Relaxed structures from a DFT study of a neutral As atom on Si's site in clean Si(001)-2×1

They can include metastable forms and reference structures, such as a clean host or a free molecule. Learned potentials proposed many of the starting structures, and made any amorphous part.

A slab (AsH32Si223, net moment 1 μB), relaxed in r2SCAN+rVV10 with the first 64 atoms held:
256
Lattice="15.3748 0 0 0 15.3748 0 0 0 32.5" pbc="T T F"
H 1.133 1.922 6
H 2.711 1.922 6
H 4.977 1.922 6
H 6.554 1.922 6
H 8.82 1.922 6
H 10.398 1.922 6
H 12.664 1.922 6
H 14.242 1.922 6
H 1.133 5.766 6
H 2.711 5.766 6
H 4.977 5.766 6
H 6.554 5.766 6
H 8.82 5.766 6
H 10.398 5.766 6
H 12.664 5.766 6
H 14.242 5.766 6
H 1.133 9.609 6
H 2.711 9.609 6
H 4.977 9.609 6
H 6.554 9.609 6
H 8.82 9.609 6
H 10.398 9.609 6
H 12.664 9.609 6
H 14.242 9.609 6
H 1.133 13.453 6
H 2.711 13.453 6
H 4.977 13.453 6
H 6.554 13.453 6
H 8.82 13.453 6
H 10.398 13.453 6
H 12.664 13.453 6
H 14.242 13.453 6
Si 0 1.922 6.968
Si 3.844 1.922 6.968
Si 7.687 1.922 6.968
Si 11.531 1.922 6.968
Si 0 5.766 6.968
Si 3.844 5.766 6.968
Si 7.687 5.766 6.968
Si 11.531 5.766 6.968
Si 0 9.609 6.968
Si 3.844 9.609 6.968
Si 7.687 9.609 6.968
Si 11.531 9.609 6.968
Si 0 13.453 6.968
Si 3.844 13.453 6.968
Si 7.687 13.453 6.968
Si 11.531 13.453 6.968
Si 0 0 8.327
Si 3.844 0 8.327
Si 7.687 0 8.327
Si 11.531 0 8.327
Si 0 3.844 8.327
Si 3.844 3.844 8.327
Si 7.687 3.844 8.327
Si 11.531 3.844 8.327
Si 0 7.687 8.327
Si 3.844 7.687 8.327
Si 7.687 7.687 8.327
Si 11.531 7.687 8.327
Si 0 11.531 8.327
Si 3.844 11.531 8.327
Si 7.687 11.531 8.327
Si 11.531 11.531 8.327
Si 1.921 0 9.68
Si 5.765 0 9.688
Si 9.609 0 9.68
Si 13.453 0 9.689
Si 1.922 3.843 9.68
Si 5.766 3.843 9.688
Si 9.61 3.843 9.68
Si 13.453 3.844 9.688
Si 1.922 7.687 9.68
Si 5.765 7.687 9.688
Si 9.609 7.687 9.68
Si 13.453 7.687 9.688
Si 1.922 11.531 9.68
Si 5.766 11.531 9.688
Si 9.61 11.531 9.68
Si 13.453 11.531 9.688
Si 1.921 1.922 11.036
Si 5.766 1.922 11.05
Si 9.61 1.922 11.036
Si 1.921 5.765 11.035
Si 5.766 5.765 11.049
Si 9.61 5.765 11.035
Si 13.453 5.766 11.05
Si 1.921 9.609 11.035
Si 5.766 9.609 11.049
Si 9.61 9.609 11.035
Si 13.453 9.609 11.05
Si 1.921 13.453 11.036
Si 5.766 13.453 11.05
Si 9.61 13.453 11.036
Si 13.453 1.923 11.051
Si 13.453 13.452 11.051
Si 0.009 1.922 12.403
Si 3.835 1.921 12.401
Si 7.696 1.921 12.401
Si 11.523 1.922 12.403
Si 0.008 5.765 12.402
Si 3.835 5.765 12.4
Si 7.696 5.764 12.4
Si 11.523 5.766 12.402
Si 0.008 9.61 12.402
Si 3.835 9.61 12.4
Si 7.696 9.61 12.4
Si 11.523 9.609 12.402
Si 0.009 13.452 12.403
Si 3.835 13.454 12.401
Si 7.696 13.453 12.401
Si 11.523 13.453 12.403
Si 0.015 0 13.761
Si 3.833 0 13.761
Si 7.705 0 13.76
Si 11.523 0 13.761
Si 0.009 3.844 13.763
Si 3.826 3.843 13.759
Si 7.698 3.843 13.76
Si 11.516 3.845 13.762
Si 0.014 7.687 13.76
Si 3.832 7.688 13.758
Si 7.706 7.687 13.757
Si 11.524 7.688 13.761
Si 0.009 11.53 13.763
Si 3.826 11.532 13.759
Si 7.698 11.531 13.76
Si 11.516 11.53 13.762
Si 1.924 0 15.146
Si 5.77 0 15.091
Si 9.614 0 15.146
Si 13.457 0 15.095
Si 1.919 3.842 15.148
Si 5.761 3.838 15.088
Si 9.605 3.842 15.148
Si 13.448 3.842 15.096
Si 1.925 7.687 15.145
Si 5.771 7.687 15.085
Si 9.613 7.687 15.145
Si 13.458 7.687 15.096
Si 1.919 11.533 15.148
Si 5.761 11.537 15.088
Si 9.605 11.533 15.148
Si 13.448 11.532 15.096
Si 5.765 1.92 16.441
Si 13.452 1.921 16.444
Si 5.766 5.764 16.43
Si 13.454 5.765 16.443
Si 5.766 9.611 16.429
Si 13.454 9.61 16.442
Si 5.765 13.455 16.442
Si 13.452 13.454 16.444
Si 1.917 1.92 16.518
Si 9.613 1.92 16.519
Si 1.915 5.768 16.517
Si 9.617 5.767 16.516
Si 1.915 9.607 16.517
Si 9.617 9.608 16.517
Si 1.917 13.454 16.518
Si 9.613 13.454 16.518
Si 3.881 1.916 17.834
Si 7.649 1.917 17.835
Si 11.571 1.919 17.843
Si 15.333 1.919 17.842
Si 3.888 5.747 17.828
Si 7.644 5.744 17.828
Si 11.573 5.762 17.843
Si 15.334 5.763 17.844
Si 3.889 9.628 17.829
Si 7.643 9.631 17.828
Si 11.574 9.613 17.843
Si 15.334 9.612 17.844
Si 3.88 13.459 17.834
Si 7.65 13.458 17.835
Si 11.571 13.456 17.843
Si 15.333 13.456 17.842
Si 3.871 0 19.2
Si 7.611 0 19.199
Si 11.567 0 19.207
Si 15.291 0 19.205
Si 3.913 3.834 19.197
Si 7.663 3.834 19.2
Si 11.613 3.84 19.202
Si 15.335 3.84 19.201
Si 3.826 7.687 19.155
Si 7.669 7.688 19.152
Si 11.575 7.687 19.194
Si 15.296 7.688 19.198
Si 3.913 11.54 19.197
Si 7.663 11.541 19.2
Si 11.613 11.534 19.202
Si 15.335 11.535 19.201
Si 1.89 0 20.445
Si 9.582 0 20.445
Si 1.942 3.836 20.44
Si 9.641 3.838 20.446
Si 1.942 11.538 20.44
Si 9.641 11.536 20.446
Si 1.887 7.688 20.463
Si 9.601 7.687 20.454
Si 5.735 0 20.664
Si 13.424 0 20.683
Si 5.793 3.831 20.654
Si 13.48 3.84 20.68
As 5.743 7.688 20.663
Si 13.428 7.687 20.681
Si 5.793 11.544 20.654
Si 13.48 11.535 20.68
Si 1.92 1.92 21.777
Si 9.605 1.919 21.78
Si 1.921 5.753 21.771
Si 9.616 5.76 21.77
Si 1.921 9.621 21.773
Si 9.616 9.614 21.771
Si 1.92 13.454 21.776
Si 9.604 13.456 21.778
Si 5.762 1.918 22.075
Si 13.451 1.922 22.087
Si 5.773 5.711 22.109
Si 13.453 5.763 22.078
Si 13.453 9.611 22.078
Si 5.774 9.664 22.109
Si 5.761 13.457 22.075
Si 13.451 13.453 22.086
Si 0.111 1.815 23.318
Si 7.791 1.812 23.312
Si 3.732 2.027 23.31
Si 11.414 2.025 23.318
Si 3.721 5.661 23.313
Si 11.42 5.664 23.315
Si 0.114 5.86 23.311
Si 7.82 5.883 23.31
Si 0.113 9.513 23.312
Si 7.82 9.49 23.311
Si 3.721 9.714 23.313
Si 11.421 9.713 23.316
Si 3.731 13.348 23.31
Si 11.414 13.353 23.317
Si 0.112 13.558 23.318
Si 7.791 13.561 23.312
Si 2.863 0 24.05
Si 10.528 0.002 24.045
Si 0.999 3.838 24.046
Si 8.661 3.837 24.042
Si 10.543 7.689 24.049
Si 0.998 11.534 24.047
Si 8.662 11.536 24.042
Si 2.864 7.688 24.057
Si 0.643 -0.001 24.765
Si 8.307 -0.001 24.768
Si 3.225 3.839 24.773
Si 10.881 3.848 24.761
Si 0.641 7.686 24.75
Si 8.319 7.686 24.786
Si 3.224 11.536 24.773
Si 10.881 11.53 24.76

A slab (AsH32Si223, net moment 1 μB), relaxed in r2SCAN+rVV10 with the first 64 atoms held:
256
Lattice="15.3748 0 0 0 15.3748 0 0 0 32.5" pbc="T T F"
H 1.133 1.922 6
H 2.711 1.922 6
H 4.977 1.922 6
H 6.554 1.922 6
H 8.82 1.922 6
H 10.398 1.922 6
H 12.664 1.922 6
H 14.242 1.922 6
H 1.133 5.766 6
H 2.711 5.766 6
H 4.977 5.766 6
H 6.554 5.766 6
H 8.82 5.766 6
H 10.398 5.766 6
H 12.664 5.766 6
H 14.242 5.766 6
H 1.133 9.609 6
H 2.711 9.609 6
H 4.977 9.609 6
H 6.554 9.609 6
H 8.82 9.609 6
H 10.398 9.609 6
H 12.664 9.609 6
H 14.242 9.609 6
H 1.133 13.453 6
H 2.711 13.453 6
H 4.977 13.453 6
H 6.554 13.453 6
H 8.82 13.453 6
H 10.398 13.453 6
H 12.664 13.453 6
H 14.242 13.453 6
Si 0 1.922 6.968
Si 3.844 1.922 6.968
Si 7.687 1.922 6.968
Si 11.531 1.922 6.968
Si 0 5.766 6.968
Si 3.844 5.766 6.968
Si 7.687 5.766 6.968
Si 11.531 5.766 6.968
Si 0 9.609 6.968
Si 3.844 9.609 6.968
Si 7.687 9.609 6.968
Si 11.531 9.609 6.968
Si 0 13.453 6.968
Si 3.844 13.453 6.968
Si 7.687 13.453 6.968
Si 11.531 13.453 6.968
Si 0 0 8.327
Si 3.844 0 8.327
Si 7.687 0 8.327
Si 11.531 0 8.327
Si 0 3.844 8.327
Si 3.844 3.844 8.327
Si 7.687 3.844 8.327
Si 11.531 3.844 8.327
Si 0 7.687 8.327
Si 3.844 7.687 8.327
Si 7.687 7.687 8.327
Si 11.531 7.687 8.327
Si 0 11.531 8.327
Si 3.844 11.531 8.327
Si 7.687 11.531 8.327
Si 11.531 11.531 8.327
Si 1.922 0 9.682
Si 5.766 0 9.688
Si 9.61 0 9.68
Si 13.453 0 9.688
Si 1.922 3.844 9.681
Si 5.766 3.843 9.688
Si 9.609 3.843 9.68
Si 13.453 3.844 9.688
Si 1.922 7.687 9.68
Si 5.766 7.687 9.688
Si 9.61 7.687 9.68
Si 13.453 7.687 9.688
Si 1.922 11.531 9.681
Si 5.766 11.531 9.688
Si 9.609 11.531 9.68
Si 13.453 11.531 9.688
Si 1.922 1.923 11.037
Si 5.766 1.922 11.049
Si 9.609 1.922 11.036
Si 13.453 1.922 11.05
Si 1.922 5.766 11.036
Si 5.765 5.766 11.049
Si 9.609 5.766 11.035
Si 13.453 5.766 11.049
Si 1.922 9.609 11.036
Si 5.765 9.609 11.049
Si 9.609 9.609 11.035
Si 13.453 9.609 11.049
Si 1.922 13.452 11.037
Si 5.766 13.453 11.05
Si 9.609 13.453 11.036
Si 13.453 13.453 11.05
Si 0.007 1.922 12.403
Si 3.837 1.923 12.402
Si 7.696 1.921 12.401
Si 11.523 1.922 12.401
Si 0.008 5.766 12.401
Si 3.836 5.766 12.401
Si 7.696 5.765 12.4
Si 11.523 5.765 12.4
Si 0.008 9.608 12.401
Si 3.836 9.609 12.401
Si 7.696 9.609 12.4
Si 11.523 9.61 12.4
Si 0.007 13.453 12.403
Si 3.837 13.453 12.402
Si 7.696 13.454 12.401
Si 11.523 13.454 12.401
Si 0.009 0 13.762
Si 3.829 0 13.761
Si 7.697 0 13.762
Si 11.515 0 13.761
Si 0.015 3.845 13.76
Si 3.835 3.846 13.761
Si 7.704 3.844 13.758
Si 11.523 3.844 13.76
Si 0.009 7.687 13.761
Si 3.828 7.688 13.76
Si 7.695 7.687 13.759
Si 11.515 7.688 13.757
Si 0.015 11.529 13.76
Si 3.835 11.53 13.761
Si 7.704 11.531 13.758
Si 11.523 11.531 13.76
Si 1.919 0 15.145
Si 5.762 0 15.095
Si 9.605 0 15.147
Si 13.447 0 15.093
Si 1.925 3.843 15.144
Si 5.772 3.844 15.093
Si 9.613 3.84 15.144
Si 13.456 3.844 15.095
Si 1.918 7.687 15.145
Si 5.762 7.688 15.094
Si 9.605 7.687 15.142
Si 13.446 7.687 15.092
Si 1.925 11.532 15.144
Si 5.772 11.531 15.093
Si 9.613 11.535 15.144
Si 13.456 11.53 15.095
Si 5.767 1.924 16.442
Si 13.453 1.922 16.441
Si 5.764 5.767 16.442
Si 13.453 5.769 16.443
Si 5.764 9.608 16.443
Si 13.453 9.606 16.443
Si 5.767 13.451 16.441
Si 13.454 13.453 16.441
Si 1.922 1.923 16.514
Si 9.61 1.922 16.518
Si 1.921 5.765 16.513
Si 9.609 5.765 16.51
Si 1.921 9.61 16.513
Si 9.609 9.61 16.51
Si 1.922 13.452 16.514
Si 9.61 13.453 16.518
Si 3.883 1.923 17.835
Si 7.649 1.922 17.839
Si 11.572 1.92 17.837
Si 15.337 1.921 17.836
Si 7.654 5.75 17.837
Si 3.88 5.761 17.836
Si 11.563 5.751 17.838
Si 15.336 5.763 17.837
Si 3.88 9.613 17.836
Si 7.654 9.625 17.837
Si 11.563 9.623 17.838
Si 15.336 9.612 17.837
Si 3.883 13.451 17.835
Si 7.649 13.453 17.838
Si 11.572 13.454 17.837
Si 15.337 13.454 17.835
Si 3.926 0 19.189
Si 7.655 0 19.195
Si 11.614 -0.001 19.195
Si 15.343 0 19.196
Si 3.878 3.842 19.199
Si 7.611 3.838 19.209
Si 11.567 3.837 19.206
Si 15.293 3.842 19.194
Si 3.921 7.687 19.185
Si 7.613 7.688 19.171
Si 11.641 7.687 19.176
Si 15.338 7.688 19.19
Si 3.878 11.532 19.199
Si 7.61 11.537 19.209
Si 11.568 11.537 19.205
Si 15.293 11.534 19.194
Si 1.956 0 20.431
Si 9.64 0 20.428
Si 1.891 3.843 20.434
Si 9.586 3.828 20.449
Si 1.949 7.688 20.436
Si 1.891 11.533 20.434
Si 9.586 11.547 20.449
As 9.628 7.687 20.465
Si 5.793 0 20.662
Si 13.486 0 20.667
Si 5.736 3.841 20.676
Si 13.428 3.839 20.674
Si 5.78 7.687 20.679
Si 13.487 7.687 20.684
Si 5.735 11.533 20.676
Si 13.428 11.536 20.674
Si 1.925 1.92 21.766
Si 9.621 1.905 21.773
Si 9.612 5.698 21.847
Si 1.919 5.765 21.766
Si 1.919 9.611 21.765
Si 9.612 9.677 21.845
Si 1.924 13.455 21.768
Si 9.621 13.469 21.774
Si 5.766 1.915 22.07
Si 13.452 1.917 22.074
Si 5.752 5.766 22.074
Si 13.453 5.761 22.074
Si 5.752 9.608 22.074
Si 13.453 9.614 22.074
Si 5.765 13.459 22.071
Si 13.452 13.458 22.075
Si 3.735 1.813 23.311
Si 11.422 1.804 23.309
Si 0.112 2.025 23.306
Si 7.802 2.004 23.293
Si 0.11 5.656 23.311
Si 7.773 5.706 23.321
Si 3.722 5.874 23.314
Si 11.44 5.89 23.332
Si 3.722 9.501 23.314
Si 11.439 9.487 23.332
Si 0.111 9.715 23.31
Si 7.774 9.667 23.32
Si 0.111 13.348 23.308
Si 7.801 13.369 23.293
Si 3.735 13.563 23.312
Si 11.422 13.572 23.309
Si 2.849 3.84 24.046
Si 10.585 3.848 24.022
Si 2.849 11.535 24.047
Si 10.585 11.528 24.023
Si 1 15.373 24.045
Si 8.689 -0.001 24.055
Si 0.981 7.685 24.053
Si 8.681 7.687 24.102
Si 8.362 3.849 24.671
Si 8.361 11.524 24.672
Si 3.221 0.001 24.771
Si 10.909 0.001 24.783
Si 0.627 3.838 24.765
Si 3.203 7.688 24.772
Si 10.918 7.688 24.806
Si 0.626 11.532 24.765

A slab (AsH32Si223, net moment 1 μB), relaxed in r2SCAN+rVV10 with the first 64 atoms held:
256
Lattice="15.3748 0 0 0 15.3748 0 0 0 32.5" pbc="T T F"
H 1.133 1.922 6
H 2.711 1.922 6
H 4.977 1.922 6
H 6.554 1.922 6
H 8.82 1.922 6
H 10.398 1.922 6
H 12.664 1.922 6
H 14.242 1.922 6
H 1.133 5.766 6
H 2.711 5.766 6
H 4.977 5.766 6
H 6.554 5.766 6
H 8.82 5.766 6
H 10.398 5.766 6
H 12.664 5.766 6
H 14.242 5.766 6
H 1.133 9.609 6
H 2.711 9.609 6
H 4.977 9.609 6
H 6.554 9.609 6
H 8.82 9.609 6
H 10.398 9.609 6
H 12.664 9.609 6
H 14.242 9.609 6
H 1.133 13.453 6
H 2.711 13.453 6
H 4.977 13.453 6
H 6.554 13.453 6
H 8.82 13.453 6
H 10.398 13.453 6
H 12.664 13.453 6
H 14.242 13.453 6
Si 0 1.922 6.968
Si 3.844 1.922 6.968
Si 7.687 1.922 6.968
Si 11.531 1.922 6.968
Si 0 5.766 6.968
Si 3.844 5.766 6.968
Si 7.687 5.766 6.968
Si 11.531 5.766 6.968
Si 0 9.609 6.968
Si 3.844 9.609 6.968
Si 7.687 9.609 6.968
Si 11.531 9.609 6.968
Si 0 13.453 6.968
Si 3.844 13.453 6.968
Si 7.687 13.453 6.968
Si 11.531 13.453 6.968
Si 0 0 8.327
Si 3.844 0 8.327
Si 7.687 0 8.327
Si 11.531 0 8.327
Si 0 3.844 8.327
Si 3.844 3.844 8.327
Si 7.687 3.844 8.327
Si 11.531 3.844 8.327
Si 0 7.687 8.327
Si 3.844 7.687 8.327
Si 7.687 7.687 8.327
Si 11.531 7.687 8.327
Si 0 11.531 8.327
Si 3.844 11.531 8.327
Si 7.687 11.531 8.327
Si 11.531 11.531 8.327
Si 1.922 0 9.682
Si 5.766 0 9.688
Si 9.609 0 9.681
Si 13.453 0 9.688
Si 1.922 3.844 9.681
Si 5.766 3.843 9.688
Si 9.61 3.843 9.68
Si 13.453 3.843 9.688
Si 1.922 7.687 9.68
Si 5.766 7.687 9.688
Si 9.609 7.687 9.68
Si 13.453 7.687 9.688
Si 1.922 11.531 9.681
Si 5.766 11.531 9.688
Si 9.61 11.531 9.68
Si 13.453 11.531 9.688
Si 1.922 1.922 11.038
Si 5.766 1.922 11.05
Si 9.609 1.922 11.036
Si 13.453 1.922 11.05
Si 1.922 5.766 11.036
Si 5.765 5.766 11.049
Si 9.609 5.766 11.035
Si 13.453 5.766 11.049
Si 1.922 9.609 11.036
Si 5.765 9.609 11.049
Si 9.609 9.609 11.035
Si 13.453 9.609 11.049
Si 1.922 13.452 11.038
Si 5.766 13.453 11.05
Si 9.609 13.453 11.036
Si 13.453 13.453 11.05
Si 0.007 1.922 12.403
Si 3.837 1.922 12.403
Si 7.696 1.921 12.401
Si 11.523 1.921 12.401
Si 0.007 5.765 12.401
Si 3.836 5.766 12.401
Si 7.696 5.765 12.4
Si 11.523 5.766 12.4
Si 0.008 9.609 12.401
Si 3.836 9.609 12.401
Si 7.696 9.61 12.4
Si 11.523 9.61 12.4
Si 0.007 13.452 12.403
Si 3.837 13.453 12.403
Si 7.696 13.453 12.401
Si 11.523 13.454 12.401
Si 0.015 0 13.761
Si 3.835 0 13.762
Si 7.704 0 13.761
Si 11.522 0 13.762
Si 0.008 3.845 13.761
Si 3.829 3.846 13.761
Si 7.696 3.844 13.76
Si 11.515 3.844 13.759
Si 0.016 7.687 13.76
Si 3.834 7.688 13.761
Si 7.703 7.687 13.758
Si 11.523 7.688 13.759
Si 0.008 11.529 13.761
Si 3.829 11.53 13.761
Si 7.696 11.53 13.76
Si 11.515 11.531 13.759
Si 1.925 0 15.146
Si 5.771 0 15.093
Si 9.613 0 15.147
Si 13.457 0 15.095
Si 1.918 3.843 15.144
Si 5.763 3.845 15.095
Si 9.605 3.84 15.145
Si 13.446 3.844 15.093
Si 1.925 7.687 15.146
Si 5.772 7.687 15.092
Si 9.614 7.687 15.142
Si 13.456 7.687 15.094
Si 1.918 11.532 15.144
Si 5.762 11.53 15.095
Si 9.605 11.535 15.145
Si 13.446 11.531 15.093
Si 5.765 1.923 16.441
Si 13.452 1.924 16.442
Si 5.766 5.769 16.444
Si 13.454 5.766 16.443
Si 5.765 9.606 16.443
Si 13.454 9.608 16.443
Si 5.765 13.452 16.442
Si 13.452 13.451 16.442
Si 1.922 1.923 16.515
Si 9.609 1.922 16.519
Si 1.922 5.765 16.513
Si 9.61 5.765 16.511
Si 1.922 9.61 16.514
Si 9.61 9.609 16.511
Si 1.922 13.452 16.515
Si 9.609 13.453 16.519
Si 3.882 1.921 17.836
Si 7.647 1.922 17.837
Si 11.57 1.921 17.839
Si 15.336 1.923 17.836
Si 11.565 5.749 17.838
Si 3.882 5.763 17.837
Si 7.655 5.752 17.839
Si 15.338 5.761 17.837
Si 3.882 9.611 17.837
Si 7.655 9.623 17.839
Si 11.565 9.625 17.838
Si 15.338 9.614 17.837
Si 3.881 13.454 17.836
Si 7.647 13.454 17.838
Si 11.57 13.453 17.839
Si 15.336 13.452 17.836
Si 3.875 0 19.195
Si 7.604 0 19.195
Si 11.564 0 19.196
Si 15.293 0 19.191
Si 3.926 3.842 19.195
Si 7.651 3.838 19.206
Si 11.608 3.837 19.21
Si 15.341 3.842 19.2
Si 3.881 7.687 19.191
Si 7.577 7.688 19.178
Si 11.605 7.687 19.172
Si 15.297 7.687 19.184
Si 3.926 11.532 19.195
Si 7.651 11.536 19.206
Si 11.608 11.537 19.21
Si 15.341 11.533 19.2
Si 1.89 0 20.433
Si 9.579 0 20.428
Si 1.953 3.842 20.435
Si 9.632 3.828 20.448
Si 1.894 7.688 20.434
Si 1.953 11.533 20.435
Si 9.632 11.546 20.448
As 9.591 7.688 20.468
Si 5.732 0 20.667
Si 13.427 0 20.664
Si 5.79 3.841 20.674
Si 13.484 3.839 20.677
Si 5.73 7.687 20.686
Si 13.438 7.687 20.679
Si 5.79 11.533 20.674
Si 13.483 11.536 20.677
Si 1.922 1.921 21.767
Si 9.597 1.904 21.773
Si 9.606 5.697 21.845
Si 1.924 5.766 21.765
Si 1.923 9.61 21.765
Si 9.606 9.678 21.846
Si 1.922 13.455 21.767
Si 9.597 13.47 21.772
Si 5.766 1.918 22.072
Si 13.455 1.913 22.074
Si 5.764 5.762 22.077
Si 13.466 5.765 22.072
Si 5.764 9.613 22.077
Si 13.467 9.61 22.072
Si 5.767 13.456 22.071
Si 13.455 13.462 22.074
Si 0.113 1.811 23.312
Si 7.794 1.803 23.306
Si 3.735 2.029 23.307
Si 11.416 2.002 23.294
Si 3.73 5.662 23.312
Si 11.446 5.705 23.318
Si 0.119 5.874 23.312
Si 7.779 5.887 23.333
Si 0.119 9.5 23.312
Si 7.779 9.487 23.334
Si 3.73 9.714 23.311
Si 11.447 9.671 23.319
Si 3.734 13.347 23.307
Si 11.415 13.375 23.293
Si 0.112 13.562 23.312
Si 7.795 13.571 23.306
Si 2.862 0.001 24.049
Si 0.992 3.84 24.046
Si 8.632 3.844 24.021
Si 2.846 7.688 24.05
Si 0.991 11.533 24.046
Si 8.632 11.529 24.021
Si 10.516 0.001 24.052
Si 10.552 7.688 24.104
Si 10.854 3.849 24.668
Si 10.854 11.527 24.667
Si 0.642 -0.001 24.767
Si 8.296 -0.001 24.784
Si 3.213 3.843 24.763
Si 0.624 7.686 24.776
Si 8.315 7.687 24.802
Si 3.212 11.533 24.762
